Relaxed structures: amorphous Hf2Tm2O7 on GaN

The learned potential PET-MAD made the insulator by melting and quenching. DFT then relaxed each cell, the stacks only partly.

A periodic stack with two interfaces, and hydrogen caps where the channel is cut (Ga120H18Hf18N120O72Tm18), relaxed in r2SCAN:
366
Lattice="9.5674 5.5237 0 -9.5674 5.5237 0 0 0 44.5942" pbc="T T T"
Ga -4.754 2.8 0.036
Ga -1.588 2.797 0.007
Ga 1.601 2.77 -0.001
Ga 4.797 2.814 0.013
Ga -3.173 5.545 0.008
Ga 6.372 5.57 0.022
Ga 0.024 5.524 0.066
Ga -1.623 8.333 0.109
Ga 1.636 8.35 0.105
N -0.009 1.859 0.622
N 3.193 1.867 0.62
N 1.627 4.612 0.632
N 4.78 4.643 0.644
N -7.966 4.689 0.627
N -4.786 4.65 0.644
N 0.013 7.388 0.635
N -3.17 1.891 0.656
N -1.587 4.636 0.661
N 7.99 4.65 0.678
N -3.191 7.375 0.669
N 3.223 7.393 0.654
Ga -3.185 1.848 2.597
Ga -0.003 1.84 2.578
Ga 3.189 1.841 2.576
Ga -7.973 4.627 2.582
Ga -4.789 4.612 2.588
Ga -1.598 4.606 2.603
Ga 1.606 4.602 2.585
Ga 4.781 4.609 2.584
Ga 7.979 4.617 2.604
Ga -3.194 7.363 2.605
Ga 0.001 7.366 2.601
Ga 3.199 7.362 2.596
N 0 0 3.237
N -4.784 2.762 3.237
N -1.595 2.762 3.237
N 1.595 2.762 3.237
N 4.784 2.762 3.237
N -6.378 5.524 3.237
N -3.189 5.524 3.237
N 0 5.524 3.237
N 3.189 5.524 3.237
N 6.378 5.524 3.237
N -1.595 8.286 3.237
N 1.595 8.286 3.237
Ga 0 0 5.194
Ga -4.784 2.762 5.194
Ga -1.595 2.762 5.194
Ga 1.595 2.762 5.194
Ga 4.784 2.762 5.194
Ga -6.378 5.524 5.194
Ga -3.189 5.524 5.194
Ga 0 5.524 5.194
Ga 3.189 5.524 5.194
Ga 6.378 5.524 5.194
Ga -1.595 8.286 5.194
Ga 1.595 8.286 5.194
N -3.189 1.841 5.835
N 0 1.841 5.835
N 3.189 1.841 5.835
N -7.973 4.603 5.835
N -4.784 4.603 5.835
N -1.595 4.603 5.835
N 1.595 4.603 5.835
N 4.784 4.603 5.835
N 7.973 4.603 5.835
N -3.189 7.365 5.835
N 0 7.365 5.835
N 3.189 7.365 5.835
Ga -3.189 1.841 7.791
Ga 0 1.841 7.791
Ga 3.189 1.841 7.791
Ga -7.973 4.603 7.791
Ga -4.784 4.603 7.791
Ga -1.595 4.603 7.791
Ga 1.595 4.603 7.791
Ga 4.784 4.603 7.791
Ga 7.973 4.603 7.791
Ga -3.189 7.365 7.791
Ga 0 7.365 7.791
Ga 3.189 7.365 7.791
N 0 0 8.432
N -4.784 2.762 8.432
N -1.595 2.762 8.432
N 1.595 2.762 8.432
N 4.784 2.762 8.432
N -6.378 5.524 8.432
N -3.189 5.524 8.432
N 0 5.524 8.432
N 3.189 5.524 8.432
N 6.378 5.524 8.432
N -1.595 8.286 8.432
N 1.595 8.286 8.432
Ga 0 0 10.389
Ga -4.784 2.762 10.389
Ga -1.595 2.762 10.389
Ga 1.595 2.762 10.389
Ga 4.784 2.762 10.389
Ga -6.378 5.524 10.389
Ga -3.189 5.524 10.389
Ga 0 5.524 10.389
Ga 3.189 5.524 10.389
Ga 6.378 5.524 10.389
Ga -1.595 8.286 10.389
Ga 1.595 8.286 10.389
N -3.189 1.841 11.029
N 0 1.841 11.029
N 3.189 1.841 11.029
N -7.973 4.603 11.029
N -4.784 4.603 11.029
N -1.595 4.603 11.029
N 1.595 4.603 11.029
N 4.784 4.603 11.029
N 7.973 4.603 11.029
N -3.189 7.365 11.029
N 0 7.365 11.029
N 3.189 7.365 11.029
H -3.189 1.841 12.049
H 0 1.841 12.049
H 3.189 1.841 12.049
H -7.973 4.603 12.049
H -1.595 4.603 12.049
H 4.784 4.603 12.049
H -3.189 7.365 12.049
H 0 7.365 12.049
H 3.189 7.365 12.049
H -3.189 1.841 16.009
H 0 1.841 16.009
H 3.189 1.841 16.009
H -7.973 4.603 16.009
H -1.595 4.603 16.009
H 4.784 4.603 16.009
H -3.189 7.365 16.009
H 0 7.365 16.009
H 3.189 7.365 16.009
N -3.189 1.841 17.029
N 0 1.841 17.029
N 3.189 1.841 17.029
N -7.973 4.603 17.029
N -4.784 4.603 17.029
N -1.595 4.603 17.029
N 1.595 4.603 17.029
N 4.784 4.603 17.029
N 7.973 4.603 17.029
N -3.189 7.365 17.029
N 0 7.365 17.029
N 3.189 7.365 17.029
Ga 0 0 17.669
Ga -4.784 2.762 17.669
Ga -1.595 2.762 17.669
Ga 1.595 2.762 17.669
Ga 4.784 2.762 17.669
Ga -6.378 5.524 17.669
Ga -3.189 5.524 17.669
Ga 0 5.524 17.669
Ga 3.189 5.524 17.669
Ga 6.378 5.524 17.669
Ga -1.595 8.286 17.669
Ga 1.595 8.286 17.669
N 0 0 19.626
N -4.784 2.762 19.626
N -1.595 2.762 19.626
N 1.595 2.762 19.626
N 4.784 2.762 19.626
N -6.378 5.524 19.626
N -3.189 5.524 19.626
N 0 5.524 19.626
N 3.189 5.524 19.626
N 6.378 5.524 19.626
N -1.595 8.286 19.626
N 1.595 8.286 19.626
Ga -3.189 1.841 20.266
Ga 0 1.841 20.266
Ga 3.189 1.841 20.266
Ga -7.973 4.603 20.266
Ga -4.784 4.603 20.266
Ga -1.595 4.603 20.266
Ga 1.595 4.603 20.266
Ga 4.784 4.603 20.266
Ga 7.973 4.603 20.266
Ga -3.189 7.365 20.266
Ga 0 7.365 20.266
Ga 3.189 7.365 20.266
N -3.189 1.841 22.223
N 0 1.841 22.223
N 3.189 1.841 22.223
N -7.973 4.603 22.223
N -4.784 4.603 22.223
N -1.595 4.603 22.223
N 1.595 4.603 22.223
N 4.784 4.603 22.223
N 7.973 4.603 22.223
N -3.189 7.365 22.223
N 0 7.365 22.223
N 3.189 7.365 22.223
Ga 0 0 22.863
Ga -4.784 2.762 22.863
Ga -1.595 2.762 22.863
Ga 1.595 2.762 22.863
Ga 4.784 2.762 22.863
Ga -6.378 5.524 22.863
Ga -3.189 5.524 22.863
Ga 0 5.524 22.863
Ga 3.189 5.524 22.863
Ga 6.378 5.524 22.863
Ga -1.595 8.286 22.863
Ga 1.595 8.286 22.863
N 0 0 24.82
N -4.784 2.762 24.82
N -1.595 2.762 24.82
N 1.595 2.762 24.82
N 4.784 2.762 24.82
N -6.378 5.524 24.82
N -3.189 5.524 24.82
N 0 5.524 24.82
N 3.189 5.524 24.82
N 6.378 5.524 24.82
N -1.595 8.286 24.82
N 1.595 8.286 24.82
Ga 3.178 1.862 25.433
Ga -4.764 4.593 25.426
Ga -3.185 7.35 25.431
Ga 3.187 7.368 25.441
Ga 1.569 10.117 25.43
Ga -3.176 1.836 25.476
Ga 0.007 1.843 25.525
Ga -1.581 4.595 25.497
Ga 1.583 4.61 25.494
Ga 4.774 4.605 25.497
Ga -0.001 7.346 25.475
Ga -1.597 10.122 25.458
N -1.586 4.546 27.445
N -4.784 4.572 27.396
N 1.57 4.614 27.417
N -6.396 7.342 27.407
N -3.193 7.263 27.352
N -0.011 7.32 27.405
N 6.402 7.316 27.424
N 3.182 7.398 27.354
N -1.608 10.077 27.383
N 1.564 10.119 27.4
N 0.038 1.818 27.507
N 4.735 4.551 27.495
Ga -6.393 5.49 27.717
Ga -4.756 8.167 27.976
Ga -1.621 8.223 27.973
Ga 4.792 8.229 28.03
Ga 1.568 8.258 28.017
Ga -1.579 2.722 28.119
Ga -3.167 5.434 28.055
Ga 6.385 5.466 28.056
Ga 3.097 5.599 28.05
Ga -0.032 10.998 28.121
Ga 1.636 2.81 28.192
Ga -0.01 5.508 28.224
O -4.704 2.812 29.824
O -4.606 7.938 29.838
O -1.807 7.937 29.771
O 1.503 8.396 29.816
O -3.212 5.247 29.938
O 6.355 5.293 29.901
O 3.222 5.953 29.852
O -0.297 10.724 29.914
O -1.579 2.589 30.011
O 1.939 3.087 29.956
O -0.077 5.387 30.009
Tm 4.462 4.405 30.477
Hf -3.213 6.964 30.916
Tm -0.26 8.694 31.045
Hf 7.857 6.242 31.081
Tm 3.102 7.816 31.078
Tm 0.271 3.663 31.159
Hf -3.359 3.447 31.293
O 6.364 7.151 32.01
O -5.121 3.792 32.169
O -0.321 1.595 32.37
O -1.898 7.615 32.402
O -1.249 10.199 32.37
O 4.813 4.101 32.455
O 1.314 8.719 32.542
O -1.882 4.209 32.557
O -4.131 6.324 32.625
O 2.861 6.564 32.809
O -7.251 5.79 32.856
O 1.083 3.893 33.15
Hf -9.058 5.454 33.405
Tm 2.991 4.61 33.617
Hf -5.527 5.167 33.599
Tm -2.966 9.232 33.551
Tm -2.143 5.947 33.99
Tm -0.758 2.935 34.16
Hf 2.04 7.814 34.204
O 3.671 8.922 34.73
O 7.741 4.819 35.015
O 0.253 7.191 35.023
O 1.054 9.676 34.965
O 0.401 1.167 35.081
O 4.492 3.813 35.129
O -3.972 5.375 35.123
O -2.771 7.762 35.206
O -2.658 2.298 35.273
O -0.942 4.721 35.261
O -6.277 6.467 35.315
O 2.594 5.871 35.376
Hf -4.683 7.415 36.011
Tm -0.808 8.684 36.07
Tm -4.27 3.519 36.261
Hf 6.959 6.138 36.29
Hf -7.929 5.616 36.372
Tm 0.54 5.562 36.488
Hf 3.936 5.035 36.778
O 5.037 6.819 37.004
O -6.229 4.422 37.349
O 6.027 4.521 37.374
O 0.28 9.987 37.404
O 3.776 3.072 37.49
O 0.297 3.547 37.724
O 2.231 5.134 37.819
O -0.587 7.087 37.791
O -2.715 4.004 37.927
O -4.17 6.629 37.869
O -1.782 1.166 37.958
O -7.488 6.722 38.039
Hf 2.026 3.258 38.739
Hf -1.268 2.871 38.82
Tm -2.256 5.943 38.802
Hf -5.908 5.621 38.887
Tm 0.844 8.728 39.008
Tm 5.466 3.195 39.102
Tm 5.819 6.339 39.231
O 4.155 4.812 39.469
O 0.389 2.269 40.139
O 6.708 4.649 40.125
O -7.362 4.707 40.05
O -5.997 7.328 40.193
O -2.516 2.168 40.325
O -1.404 4.538 40.322
O -3.108 7.197 40.326
O 1.606 4.46 40.396
O -4.604 4.759 40.411
O 1.705 7.318 40.446
O 4.318 7.383 40.388
O -0.424 9.025 40.537
Hf 3.06 5.834 40.813
Tm -8.038 6.394 41.437
Tm 3.237 8.924 41.496
Hf -3.143 3.603 41.565
Hf 0.14 3.817 41.655
Hf -4.52 6.656 41.681
Hf 7.806 4.606 41.763
Tm 0.103 7.476 41.931
O -6.293 5.6 42.619
O 9.491 5.564 42.622
O 1.381 2.642 42.742
O -1.54 3.115 42.75
O -3.233 5.46 42.729
O 3.173 5.69 42.722
O -4.594 3.004 42.794
O 0.101 5.486 42.787
O 6.526 5.595 42.835
O -4.697 8.183 42.807
O -1.59 8.451 42.862
O 1.663 8.474 42.882
Ga -0.017 0.03 44.527
Ga -6.356 5.565 44.532
Ga 3.209 5.562 44.531

A periodic stack with two interfaces, and hydrogen caps where the channel is cut (Ga120H18Hf18N120O72Tm18), relaxed in r2SCAN:
366
Lattice="9.5674 5.5237 0 -9.5674 5.5237 0 0 0 44.4012" pbc="T T T"
Ga 6.356 5.522 0.049
Ga 1.577 8.251 0.009
Ga -1.6 2.767 0.078
Ga 1.582 2.783 0.101
Ga -0.008 5.54 0.098
Ga -1.63 8.322 0.096
N -0.008 1.81 0.639
N 4.769 4.588 0.626
N -4.788 4.659 0.584
N -6.4 7.345 0.61
N -3.241 7.393 0.625
N 3.199 7.38 0.639
N 6.365 7.371 0.638
N 1.584 10.106 0.645
N -1.621 4.613 0.659
N 1.591 4.628 0.679
N 7.965 4.644 0.667
N -0.034 7.374 0.677
Ga -0.002 1.829 2.595
Ga -7.973 4.603 2.585
Ga -4.784 4.616 2.556
Ga -1.605 4.609 2.603
Ga 1.6 4.611 2.615
Ga 4.78 4.594 2.574
Ga 7.975 4.614 2.606
Ga -6.371 7.358 2.575
Ga -3.206 7.367 2.574
Ga -0.001 7.37 2.614
Ga 3.192 7.367 2.582
Ga 6.372 7.365 2.596
N 0 0 3.237
N -4.784 2.762 3.237
N -1.595 2.762 3.237
N 1.595 2.762 3.237
N 4.784 2.762 3.237
N -6.378 5.524 3.237
N -3.189 5.524 3.237
N 0 5.524 3.237
N 3.189 5.524 3.237
N 6.378 5.524 3.237
N -1.595 8.286 3.237
N 1.595 8.286 3.237
Ga 0 0 5.194
Ga -4.784 2.762 5.194
Ga -1.595 2.762 5.194
Ga 1.595 2.762 5.194
Ga 4.784 2.762 5.194
Ga -6.378 5.524 5.194
Ga -3.189 5.524 5.194
Ga 0 5.524 5.194
Ga 3.189 5.524 5.194
Ga 6.378 5.524 5.194
Ga -1.595 8.286 5.194
Ga 1.595 8.286 5.194
N -3.189 1.841 5.834
N 0 1.841 5.834
N 3.189 1.841 5.834
N -7.973 4.603 5.834
N -4.784 4.603 5.834
N -1.595 4.603 5.834
N 1.595 4.603 5.834
N 4.784 4.603 5.834
N 7.973 4.603 5.834
N -3.189 7.365 5.834
N 0 7.365 5.834
N 3.189 7.365 5.834
Ga -3.189 1.841 7.792
Ga 0 1.841 7.792
Ga 3.189 1.841 7.792
Ga -7.973 4.603 7.792
Ga -4.784 4.603 7.792
Ga -1.595 4.603 7.792
Ga 1.595 4.603 7.792
Ga 4.784 4.603 7.792
Ga 7.973 4.603 7.792
Ga -3.189 7.365 7.792
Ga 0 7.365 7.792
Ga 3.189 7.365 7.792
N 0 0 8.432
N -4.784 2.762 8.432
N -1.595 2.762 8.432
N 1.595 2.762 8.432
N 4.784 2.762 8.432
N -6.378 5.524 8.432
N -3.189 5.524 8.432
N 0 5.524 8.432
N 3.189 5.524 8.432
N 6.378 5.524 8.432
N -1.595 8.286 8.432
N 1.595 8.286 8.432
Ga 0 0 10.389
Ga -4.784 2.762 10.389
Ga -1.595 2.762 10.389
Ga 1.595 2.762 10.389
Ga 4.784 2.762 10.389
Ga -6.378 5.524 10.389
Ga -3.189 5.524 10.389
Ga 0 5.524 10.389
Ga 3.189 5.524 10.389
Ga 6.378 5.524 10.389
Ga -1.595 8.286 10.389
Ga 1.595 8.286 10.389
N -3.189 1.841 11.029
N 0 1.841 11.029
N 3.189 1.841 11.029
N -7.973 4.603 11.029
N -4.784 4.603 11.029
N -1.595 4.603 11.029
N 1.595 4.603 11.029
N 4.784 4.603 11.029
N 7.973 4.603 11.029
N -3.189 7.365 11.029
N 0 7.365 11.029
N 3.189 7.365 11.029
H -3.189 1.841 12.049
H 0 1.841 12.049
H 3.189 1.841 12.049
H -7.973 4.603 12.049
H -1.595 4.603 12.049
H 4.784 4.603 12.049
H -3.189 7.365 12.049
H 0 7.365 12.049
H 3.189 7.365 12.049
H -3.189 1.841 16.009
H 0 1.841 16.009
H 3.189 1.841 16.009
H -7.973 4.603 16.009
H -1.595 4.603 16.009
H 4.784 4.603 16.009
H -3.189 7.365 16.009
H 0 7.365 16.009
H 3.189 7.365 16.009
N -3.189 1.841 17.029
N 0 1.841 17.029
N 3.189 1.841 17.029
N -7.973 4.603 17.029
N -4.784 4.603 17.029
N -1.595 4.603 17.029
N 1.595 4.603 17.029
N 4.784 4.603 17.029
N 7.973 4.603 17.029
N -3.189 7.365 17.029
N 0 7.365 17.029
N 3.189 7.365 17.029
Ga 0 0 17.669
Ga -4.784 2.762 17.669
Ga -1.595 2.762 17.669
Ga 1.595 2.762 17.669
Ga 4.784 2.762 17.669
Ga -6.378 5.524 17.669
Ga -3.189 5.524 17.669
Ga 0 5.524 17.669
Ga 3.189 5.524 17.669
Ga 6.378 5.524 17.669
Ga -1.595 8.286 17.669
Ga 1.595 8.286 17.669
N 0 0 19.626
N -4.784 2.762 19.626
N -1.595 2.762 19.626
N 1.595 2.762 19.626
N 4.784 2.762 19.626
N -6.378 5.524 19.626
N -3.189 5.524 19.626
N 0 5.524 19.626
N 3.189 5.524 19.626
N 6.378 5.524 19.626
N -1.595 8.286 19.626
N 1.595 8.286 19.626
Ga -3.189 1.841 20.266
Ga 0 1.841 20.266
Ga 3.189 1.841 20.266
Ga -7.973 4.603 20.266
Ga -4.784 4.603 20.266
Ga -1.595 4.603 20.266
Ga 1.595 4.603 20.266
Ga 4.784 4.603 20.266
Ga 7.973 4.603 20.266
Ga -3.189 7.365 20.266
Ga 0 7.365 20.266
Ga 3.189 7.365 20.266
N -3.189 1.841 22.223
N 0 1.841 22.223
N 3.189 1.841 22.223
N -7.973 4.603 22.223
N -4.784 4.603 22.223
N -1.595 4.603 22.223
N 1.595 4.603 22.223
N 4.784 4.603 22.223
N 7.973 4.603 22.223
N -3.189 7.365 22.223
N 0 7.365 22.223
N 3.189 7.365 22.223
Ga 0 0 22.863
Ga -4.784 2.762 22.863
Ga -1.595 2.762 22.863
Ga 1.595 2.762 22.863
Ga 4.784 2.762 22.863
Ga -6.378 5.524 22.863
Ga -3.189 5.524 22.863
Ga 0 5.524 22.863
Ga 3.189 5.524 22.863
Ga 6.378 5.524 22.863
Ga -1.595 8.286 22.863
Ga 1.595 8.286 22.863
N 0 0 24.82
N -4.784 2.762 24.82
N -1.595 2.762 24.82
N 1.595 2.762 24.82
N 4.784 2.762 24.82
N -6.378 5.524 24.82
N -3.189 5.524 24.82
N 0 5.524 24.82
N 3.189 5.524 24.82
N 6.378 5.524 24.82
N -1.595 8.286 24.82
N 1.595 8.286 24.82
Ga -1.594 4.605 25.442
Ga -0.001 1.843 25.488
Ga 3.189 1.841 25.454
Ga -4.778 4.599 25.48
Ga 1.602 4.611 25.482
Ga 4.781 4.599 25.458
Ga -3.184 7.365 25.454
Ga 0.004 7.361 25.482
Ga 3.197 7.368 25.471
Ga 6.377 7.365 25.471
Ga -1.596 10.124 25.463
Ga 1.594 10.125 25.458
N -4.755 4.602 27.441
N -1.587 4.601 27.368
N 4.781 4.576 27.393
N 0.027 7.336 27.439
N 6.388 7.348 27.418
N -6.377 7.358 27.389
N -3.16 7.36 27.389
N 3.228 7.382 27.414
N -1.589 10.113 27.411
N 1.596 10.12 27.403
N 0.002 1.849 27.482
N 1.631 4.626 27.455
Ga -1.634 2.794 28.041
Ga 1.634 2.776 28.049
Ga -6.376 5.52 28.022
Ga -3.146 5.534 28.033
Ga 6.369 5.493 28.023
Ga -4.752 8.252 28.017
Ga 1.636 8.28 28.048
Ga 0.001 11.012 28.039
Ga -4.755 2.765 28.121
Ga -0.007 5.477 28.06
Ga 3.245 5.567 28.076
Ga -1.582 8.266 28.06
O -4.817 8.033 29.84
O 1.652 2.867 29.925
O -1.618 3.029 29.894
O -0.203 5.382 29.919
O 6.284 5.36 29.859
O -6.397 5.47 29.855
O -3.021 5.574 29.886
O 3.528 5.606 29.928
O 4.958 8.107 29.935
O -1.458 8.285 29.886
O 1.658 8.301 29.885
O -0.012 11.002 29.925
Tm -0.019 1.939 30.802
Tm 3.392 3.69 30.879
Tm 0.11 7.273 30.873
Tm -4.783 6.121 30.994
Hf 5.078 6.54 31.044
Tm -1.739 10.032 31.149
Tm 1.687 10.053 31.15
Hf -1.707 4.637 31.164
O 7.101 6.544 32.064
O 0.059 8.977 32.156
O 0.924 0.799 32.332
O -3.485 4.564 32.265
O -5.67 7.666 32.334
O -0.68 3.251 32.467
O 4.281 4.957 32.516
O -6.209 4.991 32.59
O -0.698 6.023 32.614
O 3.982 7.561 32.627
O -2.531 9.036 32.782
Hf -4.829 3.752 33.433
Hf -7.111 6.717 33.496
Tm 5.229 3.288 33.74
Hf -1.759 1.888 33.809
Tm -1.04 8.061 33.938
Tm 0.192 4.481 34.174
O -3.644 2.194 34.346
Hf 3.88 6.264 34.267
O 1.547 2.82 34.395
O 1.922 5.881 34.723
O -2.947 7.276 34.697
O -1.458 3.488 35.044
O -5.597 7.456 34.962
O 0.872 8.654 34.958
O -4.517 4.705 35.144
O -7.652 5.769 35.15
O 5.209 4.956 35.172
O 8.239 6.063 35.206
O 3.622 7.723 35.568
O -1.351 9.158 35.916
Hf -4.063 6.414 36.009
Hf 0.346 10.365 36.082
Hf 2.378 2.13 36.303
Hf 1.682 7.403 36.31
Tm -3.364 3.184 36.37
Hf 6.756 5.037 36.581
O 1.898 3.789 37.133
O -2.832 5.254 37.148
O 0.028 6.656 37.239
O 1.199 0.928 37.434
O 5.827 6.74 37.449
O -5.568 6.882 37.439
O -3.271 8.817 37.499
O 1.293 9.174 37.483
O -5.005 3.698 37.828
O 8.494 5.223 37.849
O 2.696 6.536 38.1
Tm -1.009 8.321 38.135
O -1.238 2.971 38.193
Tm -6.619 5.069 38.48
Hf 4.3 7.461 38.691
Hf -1.899 4.769 38.845
Hf -0.215 1.325 38.924
Tm 1.743 4.719 38.906
Tm -4.272 7.924 39.153
O -2.29 6.824 39.425
O 0.89 2.812 40.047
O 3.496 3.712 39.951
O -0.244 5.15 40.044
O -8.166 5.76 39.997
O -5.396 6.284 40.018
O 3.165 9.068 40.121
O -3.07 3.858 40.172
O 4.901 6.444 40.299
O -0.29 8.828 40.342
O 6.318 3.822 40.425
O 8.085 6.364 40.407
Tm 2.632 1.833 41.148
Hf 1.551 9.585 41.306
Tm -3.106 1.972 41.382
Hf 4.599 4.663 41.425
Tm -4.65 4.818 41.416
Tm -1.315 6.817 41.428
Hf -1.621 10.067 41.389
Hf -0.022 3.732 41.667
O 4.404 2.839 42.447
O -6.61 5.415 42.438
O 6.376 5.52 42.541
O -3.028 5.797 42.466
O 0.043 10.687 42.513
O -1.476 2.804 42.6
O -4.514 3.01 42.591
O -0.086 5.466 42.644
O 3.289 5.494 42.577
O 1.514 8.171 42.606
O 1.441 2.883 42.657
O -1.721 8.466 42.676
Ga 4.732 2.761 44.283
Ga -3.166 5.576 44.321
Ga -4.795 2.794 44.381
Ga -6.435 5.505 44.352
Ga 3.174 5.546 44.376
Ga 0.009 11.008 44.353
